Relaxed structures: P21/m TiS3(001) on I4/mmm CaO2(001)

2 cells of TiS3(001) on 3 of CaO2(001), with [010] along [100]; the film is strained by −1.6% and −3.8% in the plane and +2.0% along its normal. The learned potential PET-MAD placed the film on the substrate, for up to three pairs of terminations. DFT then relaxed up to 6 Å on each side of the interface, with the rest of the substrate held and the rest of the film rigid, and the same atoms of each slab alone.

The strained slab of P21/m TiS3(001) alone (36 S and 12 Ti atoms), relaxed in r2SCAN+rVV10:
48
Lattice="3.2731 0 0 0 9.8194 0 0 0 38.4" pbc="T T F"
S 3.262 0.543 7.413
S 3.257 2.58 7.413
S 3.263 5.453 7.413
S 3.256 7.49 7.413
Ti 1.623 1.561 8.943
Ti 1.623 6.471 8.943
S 1.623 4.017 9.846
S 1.623 8.926 9.846
S 3.26 1.562 10.751
S 3.26 6.471 10.751
Ti 3.259 4.017 11.651
Ti 3.259 8.927 11.651
S 1.614 0.121 13.194
S 1.632 2.997 13.183
S 1.614 5.031 13.194
S 1.632 7.907 13.183
S 3.262 1.667 16.294
S 3.257 3.7 16.314
S 3.262 6.577 16.294
S 3.257 8.61 16.314
Ti 1.623 2.678 17.841
Ti 1.623 7.587 17.841
S 1.623 0.225 18.751
S 1.623 5.134 18.751
S 3.26 2.679 19.651
S 3.26 7.588 19.651
Ti 3.259 0.226 20.561
Ti 3.259 5.136 20.561
S 1.614 1.24 22.103
S 1.632 4.116 22.092
S 1.614 6.15 22.103
S 1.632 9.026 22.092
S 3.262 2.787 25.203
S 3.257 4.819 25.224
S 3.262 7.696 25.203
S 3.257 9.729 25.224
Ti 1.623 3.797 26.751
Ti 1.623 8.706 26.751
S 1.623 1.342 27.651
S 1.623 6.252 27.651
S 3.26 3.797 28.548
S 3.26 8.707 28.548
Ti 3.258 1.345 29.451
Ti 3.258 6.255 29.451
S 1.631 0.325 30.981
S 1.614 2.357 30.985
S 1.631 5.235 30.981
S 1.614 7.267 30.985
